Relaxed surfaces of Mn (I-43m)

Miller indices refer to the conventional cell with roughly a = 8.9 Å. A slab's termination, or an adsorbate's site, needn't be the most stable one. Unless it was free, the lattice is the bulk crystal's, which may come from another functional.

A (110) slab with Cl added as an adsorbate (ClMn58, net moment 9.4 μB), relaxed in RPBE with the first 29 atoms held:
59
Lattice="7.5412 0 0 -2.5137 7.1099 0 0 0 25.2208" pbc="T T F"
Mn 5.272 0.081 5.778
Mn 3.987 3.399 5.762
Mn 1.876 4.893 5.762
Mn -1.681 4.997 5.778
Mn 1.601 2.264 6.092
Mn 6.371 2.422 6.131
Mn 0.16 6.814 6.131
Mn 0.192 0.272 6.662
Mn 3.983 1.576 7.041
Mn 0.158 4.281 7.041
Mn 3.923 5.548 7.116
Mn 5.286 3.513 8.237
Mn 2.521 3.565 8.227
Mn 1.55 6.155 8.237
Mn 5.926 0.795 8.326
Mn 1.994 0.914 8.299
Mn 0.198 2.184 8.299
Mn -1.226 5.852 8.326
Mn 3.936 5.566 9.332
Mn 3.937 1.585 9.477
Mn 0.182 4.24 9.477
Mn 0.159 0.224 10.102
Mn 6.307 2.403 10.278
Mn 0.164 6.747 10.278
Mn 1.598 2.261 10.527
Mn 3.952 3.494 10.547
Mn 1.977 4.891 10.547
Mn 5.185 0.119 10.693
Mn -1.617 4.928 10.693
Mn 3.411 1.366 12.025
Mn 0.151 3.671 12.025
Mn 7.005 1.336 12.175
Mn 4.109 5.81 12.192
Mn -1.076 7.05 12.175
Mn 5.189 3.191 12.439
Mn 1.278 5.956 12.439
Mn 2.674 3.782 12.625
Mn 5.209 0.679 13.237
Mn -1.096 5.138 13.237
Mn 1.43 2.023 13.383
Mn 3.809 2.29 14.379
Mn 0.89 4.355 14.379
Mn 4.511 4.471 14.428
Mn 2.711 5.744 14.428
Mn 0.006 0.009 14.481
Mn 6.587 2.582 14.488
Mn 0.239 7.071 14.488
Mn 1.392 1.968 15.6
Mn 5.19 0.738 15.676
Mn -1.034 5.139 15.676
Mn 2.705 3.826 16.025
Mn 5.186 3.232 16.566
Mn 4.097 5.794 16.633
Mn 1.318 5.966 16.566
Mn 6.907 1.318 16.89
Mn 3.328 1.415 16.887
Mn 0.225 3.61 16.887
Mn -1.06 6.952 16.89
Cl 4.949 6.999 18.642
